Relaxed surfaces of LiMnP (R-3m)

Miller indices refer to the conventional cell with roughly a = 4.1 Å, c = 20.4 Å. A slab's termination, or an adsorbate's site, needn't be the most stable one. Unless it was free, the lattice is the bulk crystal's, which may come from another functional.

A (0001) slab (16 Li, 16 Mn and 16 P atoms), relaxed in r2SCAN:
48
Lattice="7.0697 0 0 0 8.1403 0 0 0 26.2935" pbc="T T F"
Li 3.472 2.037 7.259
Li 7.007 4.069 7.259
Li 3.472 6.107 7.259
Li 7.007 8.139 7.259
P 4.651 0.007 8.132
P 1.116 2.028 8.132
P 4.651 4.077 8.132
P 1.116 6.098 8.132
Mn 5.831 2.054 8.883
Mn 2.296 4.051 8.883
Mn 5.831 6.124 8.883
Mn 2.296 8.121 8.883
Mn 1.09 2.061 10.608
Mn 4.625 4.044 10.608
Mn 1.09 6.131 10.608
Mn 4.625 8.115 10.608
P 2.273 0.009 11.348
P 5.808 2.026 11.348
P 2.273 4.079 11.348
P 5.808 6.096 11.348
Li 6.987 0.002 12.349
Li 3.452 2.033 12.349
Li 6.987 4.072 12.349
Li 3.452 6.103 12.349
Li 2.265 0.002 13.944
Li 5.8 2.033 13.944
Li 2.265 4.072 13.944
Li 5.8 6.103 13.944
P 6.978 0.009 14.945
P 3.444 2.026 14.945
P 6.978 4.079 14.945
P 3.444 6.096 14.945
Mn 1.092 2.061 15.685
Mn 4.627 4.044 15.685
Mn 1.092 6.131 15.685
Mn 4.627 8.115 15.685
Mn 3.421 2.054 17.411
Mn 6.956 4.051 17.411
Mn 3.421 6.124 17.411
Mn 6.956 8.121 17.411
P 4.601 0.007 18.161
P 1.066 2.028 18.161
P 4.601 4.077 18.161
P 1.066 6.098 18.161
Li 5.78 2.037 19.035
Li 2.245 4.069 19.035
Li 5.78 6.107 19.035
Li 2.245 8.139 19.035
